Relaxed structures from a DFT study of CH3CH(C)NCHCNC(CH2)CH2 adsorbed on Ni(111)

They can include metastable forms and reference structures, such as a clean host or a free molecule. Learned potentials proposed many of the starting structures, and made any amorphous part.

A slab (C8H9N2Ni100, net moment 60.3 μB), relaxed in rev-vdW-DF2 with the first 50 atoms held:
119
Lattice="12.3637 0 0 -6.1818 10.7072 0 0 0 22.5" pbc="T T F"
Ni 0 0 6
Ni 2.473 0 6
Ni 4.946 0 6
Ni 7.418 0 6
Ni 9.891 0 6
Ni -1.236 2.141 6
Ni 1.236 2.141 6
Ni 3.709 2.141 6
Ni 6.182 2.141 6
Ni 8.655 2.141 6
Ni -2.473 4.283 6
Ni 0 4.283 6
Ni 2.473 4.283 6
Ni 4.946 4.283 6
Ni 7.418 4.283 6
Ni -3.709 6.424 6
Ni -1.236 6.424 6
Ni 1.236 6.424 6
Ni 3.709 6.424 6
Ni 6.182 6.424 6
Ni -4.946 8.566 6
Ni -2.473 8.566 6
Ni 0 8.566 6
Ni 2.473 8.566 6
Ni 4.946 8.566 6
Ni 0 1.428 8.019
Ni 2.473 1.428 8.019
Ni 4.946 1.428 8.019
Ni 7.418 1.428 8.019
Ni 9.891 1.428 8.019
Ni -1.236 3.569 8.019
Ni 1.236 3.569 8.019
Ni 3.709 3.569 8.019
Ni 6.182 3.569 8.019
Ni 8.655 3.569 8.019
Ni -2.473 5.71 8.019
Ni 0 5.71 8.019
Ni 2.473 5.71 8.019
Ni 4.946 5.71 8.019
Ni 7.418 5.71 8.019
Ni -3.709 7.852 8.019
Ni -1.236 7.852 8.019
Ni 1.236 7.852 8.019
Ni 3.709 7.852 8.019
Ni 6.182 7.852 8.019
Ni -4.946 9.993 8.019
Ni -2.473 9.993 8.019
Ni 0 9.993 8.019
Ni 2.473 9.993 8.019
Ni 4.946 9.993 8.019
Ni 1.234 0.709 10.027
Ni 3.716 0.714 10.026
Ni 6.189 0.689 10.011
Ni 8.648 0.698 10.035
Ni 11.121 0.709 10.026
Ni -0.002 2.855 10.028
Ni 2.469 2.856 10.021
Ni 4.927 2.883 10.01
Ni 7.418 2.861 10.011
Ni 9.89 2.857 10.02
Ni -1.238 5 10.025
Ni 1.236 5.007 10.026
Ni 3.709 5.005 10.043
Ni 6.182 4.993 10.046
Ni -2.479 7.131 10.027
Ni 0.004 7.149 10.028
Ni 7.409 7.132 10.034
Ni -3.713 9.275 10.029
Ni -1.232 9.272 10.028
Ni 6.169 9.27 10.041
Ni 8.635 4.983 10.059
Ni 2.483 7.149 10.067
Ni 4.941 7.138 10.054
Ni 1.252 9.289 10.091
Ni 3.705 9.259 10.063
Ni 6.11 2.084 11.944
Ni 0.016 0.014 12.02
Ni 9.914 0.007 12.008
Ni -1.224 2.145 12.025
Ni 1.226 2.131 12.028
Ni 3.674 2.125 12.01
Ni 8.702 2.121 12.049
Ni 2.426 4.242 12.013
Ni -2.439 4.282 12.015
Ni -0.007 4.278 12.028
Ni -3.682 6.43 12.026
Ni -1.238 6.429 12.029
Ni 1.19 6.415 12.015
Ni -4.922 8.567 12.021
Ni -2.473 8.558 12.028
Ni -0.007 8.581 12.036
Ni -3.714 10.703 12.028
Ni -1.279 10.674 12.026
Ni 4.921 4.261 12.112
Ni 7.477 4.256 12.147
Ni 3.648 6.374 12.091
Ni 6.248 6.412 12.072
Ni 4.991 8.601 12.134
Ni 2.448 8.589 12.191
Ni 7.402 0.054 12.266
C 7.363 1.675 13.219
C 5.277 5.724 13.548
N 6.809 3.88 13.898
N 4.15 6.386 13.999
C 4.082 7.769 14.049
C 2.746 8.35 14.14
C 5.259 8.604 14.115
C 5.626 4.457 14.169
H 6.187 8.124 14.435
C 7.12 2.533 14.457
H 1.981 7.661 14.516
H 5.11 9.606 14.529
H 2.702 9.345 14.598
H 9.191 3.029 14.846
H 6.241 2.148 15.011
H 4.985 4.046 14.965
C 8.33 2.609 15.387
H 8.592 1.599 15.735
H 8.107 3.241 16.259

A slab (C8H9N2Ni100, net moment 59.8 μB), relaxed in rev-vdW-DF2 with the first 50 atoms held:
119
Lattice="12.3637 0 0 -6.1818 10.7072 0 0 0 22.5" pbc="T T F"
Ni 0 0 6
Ni 2.473 0 6
Ni 4.946 0 6
Ni 7.418 0 6
Ni 9.891 0 6
Ni -1.236 2.141 6
Ni 1.236 2.141 6
Ni 3.709 2.141 6
Ni 6.182 2.141 6
Ni 8.655 2.141 6
Ni -2.473 4.283 6
Ni 0 4.283 6
Ni 2.473 4.283 6
Ni 4.946 4.283 6
Ni 7.418 4.283 6
Ni -3.709 6.424 6
Ni -1.236 6.424 6
Ni 1.236 6.424 6
Ni 3.709 6.424 6
Ni 6.182 6.424 6
Ni -4.946 8.566 6
Ni -2.473 8.566 6
Ni 0 8.566 6
Ni 2.473 8.566 6
Ni 4.946 8.566 6
Ni 0 1.428 8.019
Ni 2.473 1.428 8.019
Ni 4.946 1.428 8.019
Ni 7.418 1.428 8.019
Ni 9.891 1.428 8.019
Ni -1.236 3.569 8.019
Ni 1.236 3.569 8.019
Ni 3.709 3.569 8.019
Ni 6.182 3.569 8.019
Ni 8.655 3.569 8.019
Ni -2.473 5.71 8.019
Ni 0 5.71 8.019
Ni 2.473 5.71 8.019
Ni 4.946 5.71 8.019
Ni 7.418 5.71 8.019
Ni -3.709 7.852 8.019
Ni -1.236 7.852 8.019
Ni 1.236 7.852 8.019
Ni 3.709 7.852 8.019
Ni 6.182 7.852 8.019
Ni -4.946 9.993 8.019
Ni -2.473 9.993 8.019
Ni 0 9.993 8.019
Ni 2.473 9.993 8.019
Ni 4.946 9.993 8.019
Ni 1.213 0.726 9.991
Ni 3.727 0.719 10.029
Ni 8.647 0.715 10.033
Ni 11.121 0.713 10.028
Ni 2.487 2.844 10.049
Ni -0.004 2.861 10.025
Ni 4.954 2.856 10.034
Ni 7.407 2.86 10.044
Ni 9.881 2.856 10.026
Ni -1.245 4.996 10.026
Ni 1.237 4.997 10.023
Ni 3.722 4.993 10.041
Ni 8.635 4.994 10.039
Ni -2.481 7.128 10.011
Ni -0.006 7.141 10.023
Ni 2.477 7.137 10.025
Ni -3.709 9.272 9.994
Ni -1.236 9.291 10.047
Ni 1.241 9.279 10.028
Ni 3.722 9.275 10.036
Ni 6.173 0.705 10.05
Ni 6.187 5.001 10.079
Ni 4.966 7.132 10.053
Ni 7.411 7.148 10.08
Ni 6.206 9.271 10.063
Ni 2.418 0.054 11.941
Ni 9.889 0 12.031
Ni 12.329 0.033 12.023
Ni 8.667 2.128 12.023
Ni 11.121 2.149 12.026
Ni 1.206 2.163 12.018
Ni -2.452 4.284 12.019
Ni -0.011 4.289 12.027
Ni 2.422 4.309 12.017
Ni -3.684 6.414 12.003
Ni -1.225 6.418 12.023
Ni 1.231 6.429 12.025
Ni 3.686 6.46 12.01
Ni -2.447 8.526 12.035
Ni 0.03 8.54 12.019
Ni 2.483 8.57 12.03
Ni 4.963 8.583 12.039
Ni 1.253 10.685 12.03
Ni 6.207 2.092 12.068
Ni 3.698 2.171 12.119
Ni 4.881 4.32 12.093
Ni 7.466 4.268 12.141
Ni 6.192 6.47 12.195
Ni -1.225 10.655 12.151
Ni -4.892 8.616 12.257
C -3.502 9.463 13.207
C 5.132 2.549 13.56
N 4.336 0.294 13.933
N 5.138 3.864 13.987
C 7.613 4.004 14.123
C 6.307 4.61 14.051
C 6.143 6.06 14.135
C 4.218 1.609 14.183
H 7.659 2.957 14.436
H 8.411 4.629 14.537
H 5.164 6.378 14.513
C -2.875 10.063 14.463
H 6.982 6.594 14.597
H -1.438 8.483 14.827
H 3.525 1.961 14.963
H -3.641 10.63 15.027
C -2.229 9.019 15.373
H -2.986 8.29 15.697
H -1.794 9.502 16.26

A slab (C8H9N2Ni100, net moment 60.4 μB), relaxed in rev-vdW-DF2 with the first 50 atoms held:
119
Lattice="12.3637 0 0 -6.1818 10.7072 0 0 0 22.5" pbc="T T F"
Ni 0 0 6
Ni 2.473 0 6
Ni 4.946 0 6
Ni 7.418 0 6
Ni 9.891 0 6
Ni -1.236 2.141 6
Ni 1.236 2.141 6
Ni 3.709 2.141 6
Ni 6.182 2.141 6
Ni 8.655 2.141 6
Ni -2.473 4.283 6
Ni 0 4.283 6
Ni 2.473 4.283 6
Ni 4.946 4.283 6
Ni 7.418 4.283 6
Ni -3.709 6.424 6
Ni -1.236 6.424 6
Ni 1.236 6.424 6
Ni 3.709 6.424 6
Ni 6.182 6.424 6
Ni -4.946 8.566 6
Ni -2.473 8.566 6
Ni 0 8.566 6
Ni 2.473 8.566 6
Ni 4.946 8.566 6
Ni 0 1.428 8.019
Ni 2.473 1.428 8.019
Ni 4.946 1.428 8.019
Ni 7.418 1.428 8.019
Ni 9.891 1.428 8.019
Ni -1.236 3.569 8.019
Ni 1.236 3.569 8.019
Ni 3.709 3.569 8.019
Ni 6.182 3.569 8.019
Ni 8.655 3.569 8.019
Ni -2.473 5.71 8.019
Ni 0 5.71 8.019
Ni 2.473 5.71 8.019
Ni 4.946 5.71 8.019
Ni 7.418 5.71 8.019
Ni -3.709 7.852 8.019
Ni -1.236 7.852 8.019
Ni 1.236 7.852 8.019
Ni 3.709 7.852 8.019
Ni 6.182 7.852 8.019
Ni -4.946 9.993 8.019
Ni -2.473 9.993 8.019
Ni 0 9.993 8.019
Ni 2.473 9.993 8.019
Ni 4.946 9.993 8.019
Ni 1.223 0.712 10.041
Ni 3.703 0.717 10.036
Ni 8.646 0.679 9.981
Ni 11.111 0.726 10.048
Ni 2.478 2.848 10.034
Ni 7.423 2.854 10.023
Ni 9.907 2.871 10
Ni -1.23 5.006 10.018
Ni 1.242 4.987 10.026
Ni 3.725 4.984 10.025
Ni 8.637 5 10.037
Ni -2.482 7.146 10.028
Ni 0 7.139 10.025
Ni 2.479 7.12 10.018
Ni -3.728 9.281 10.042
Ni -1.242 9.289 10.033
Ni 1.23 9.27 10.014
Ni 3.71 9.256 10.015
Ni 6.18 0.737 10.053
Ni -0.019 2.844 10.079
Ni 4.968 2.852 10.057
Ni 6.191 5.009 10.066
Ni 4.959 7.138 10.064
Ni 7.397 7.154 10.066
Ni 6.173 9.29 10.059
Ni 8.756 2.055 11.931
Ni 2.478 0.035 12.027
Ni 4.943 0.02 12.04
Ni 3.737 2.149 12.043
Ni 1.26 2.18 12.04
Ni 0.02 4.327 12.033
Ni 2.479 4.282 12.03
Ni 4.938 4.287 12.028
Ni -2.445 4.364 11.985
Ni -3.695 6.438 12.01
Ni -1.233 6.449 12.027
Ni 1.221 6.414 12.027
Ni 3.679 6.386 12.013
Ni 2.402 8.505 12.002
Ni -2.462 8.587 12.022
Ni -0.025 8.558 12.028
Ni 1.19 10.646 11.991
Ni 3.645 10.597 12.023
Ni -0.014 0.124 12.088
Ni 7.45 4.282 12.145
Ni 4.879 8.52 12.087
Ni -4.908 8.614 12.136
Ni 6.254 2.143 12.226
Ni -1.221 2.272 12.182
Ni 6.193 6.412 12.198
C 7.696 2.809 13.226
C 5.01 10.36 13.526
N 9.842 1.729 13.674
C 10.05 0.411 14.009
C 6.289 8.347 14.04
N 5.095 9.049 13.979
C 6.169 6.891 14.128
C -4.784 8.988 14.102
C 8.656 2.421 14.353
H -4.77 10.041 14.396
H 9.676 4.322 14.522
H 5.205 6.546 14.52
H -3.973 8.395 14.539
H 7.031 6.385 14.58
H 3.225 10.661 14.775
H 8.167 1.675 15.006
C 9.154 3.601 15.175
H 8.302 4.112 15.646
H 9.851 3.26 15.953
